Relaxed surfaces of YGeO (P4/nmm)

Miller indices refer to the conventional cell with roughly a = 4.0 Å, c = 7.2 Å. A slab's termination, or an adsorbate's site, needn't be the most stable one. Unless it was free, the lattice is the bulk crystal's, which may come from another functional.

A (101) slab (6 Ge, 6 O and 6 Y atoms), relaxed in RPBE:
18
Lattice="3.9453 0 0 0 8.4303 0 0 0 24.0165" pbc="T T F"
O 0.986 3.841 7.633
Ge 2.959 7.882 7.894
Y 2.959 4.711 8.154
Y 0.986 1.942 8.847
O 2.959 2.862 9.385
Ge 0.986 7.055 9.378
O 0.986 1.905 11.107
Ge 2.959 6.127 11.058
Y 2.959 2.88 11.64
Y 0.986 0.011 12.377
O 2.959 0.987 12.909
Ge 0.986 5.194 12.958
O 0.986 0.029 14.632
Ge 2.959 4.267 14.638
Y 2.959 0.949 15.17
Y 0.986 6.61 15.863
Ge 0.986 3.439 16.123
O 2.959 7.481 16.383

A (101) slab with N added as an adsorbate (12 Ge, 1 N, 12 O and 12 Y atoms), relaxed in RPBE with the first 24 atoms held:
37
Lattice="7.8906 0 0 0 8.4303 0 0 0 24.0165" pbc="T T F"
O 0.986 3.841 6.383
O 4.932 3.841 6.383
Ge 2.959 7.882 6.644
Ge 6.904 7.882 6.644
Y 2.959 4.711 6.904
Y 6.904 4.711 6.904
Y 0.986 1.942 7.597
Y 4.932 1.942 7.597
O 2.959 2.862 8.135
O 6.904 2.862 8.135
Ge 0.986 7.055 8.128
Ge 4.932 7.055 8.128
Ge 2.959 6.127 9.808
Ge 6.904 6.127 9.808
O 0.986 1.905 9.857
O 4.932 1.905 9.857
Y 2.959 2.88 10.39
Y 6.904 2.88 10.39
Y 0.986 0.011 11.127
Y 4.932 0.011 11.127
O 2.959 0.987 11.659
O 6.904 0.987 11.659
Ge 0.986 5.194 11.708
Ge 4.932 5.194 11.708
Ge 3.021 4.391 13.226
Ge 6.843 4.391 13.226
O 0.986 8.249 13.286
O 4.932 0.048 13.397
Y 2.851 0.939 13.973
Y 7.013 0.939 13.973
Y 4.932 6.674 14.61
Y 0.986 6.631 14.711
Ge 4.932 3.532 14.771
N 0.986 1.926 15.058
Ge 0.986 3.668 15.136
O 2.95 7.483 15.186
O 6.913 7.483 15.186

A (101) slab (12 Ge, 12 O and 12 Y atoms), relaxed in RPBE with the first 24 atoms held:
36
Lattice="7.8906 0 0 0 8.4303 0 0 0 24.0165" pbc="T T F"
O 0.986 3.841 6.383
O 4.932 3.841 6.383
Ge 2.959 7.882 6.644
Ge 6.904 7.882 6.644
Y 2.959 4.711 6.904
Y 6.904 4.711 6.904
Y 0.986 1.942 7.597
Y 4.932 1.942 7.597
O 2.959 2.862 8.135
O 6.904 2.862 8.135
Ge 0.986 7.055 8.128
Ge 4.932 7.055 8.128
Ge 2.959 6.127 9.808
Ge 6.904 6.127 9.808
O 0.986 1.905 9.857
O 4.932 1.905 9.857
Y 2.959 2.88 10.39
Y 6.904 2.88 10.39
Y 0.986 0.011 11.127
Y 4.932 0.011 11.127
O 2.959 0.987 11.659
O 6.904 0.987 11.659
Ge 0.986 5.194 11.708
Ge 4.932 5.194 11.708
O 0.986 0.03 13.381
O 4.932 0.036 13.38
Ge 2.927 4.306 13.376
Ge 6.937 4.306 13.376
Y 2.957 0.958 13.917
Y 6.906 0.958 13.917
Y 0.986 6.622 14.626
Y 4.932 6.623 14.611
Ge 4.932 3.463 14.811
Ge 0.986 3.44 14.894
O 2.961 7.499 15.14
O 6.902 7.499 15.14
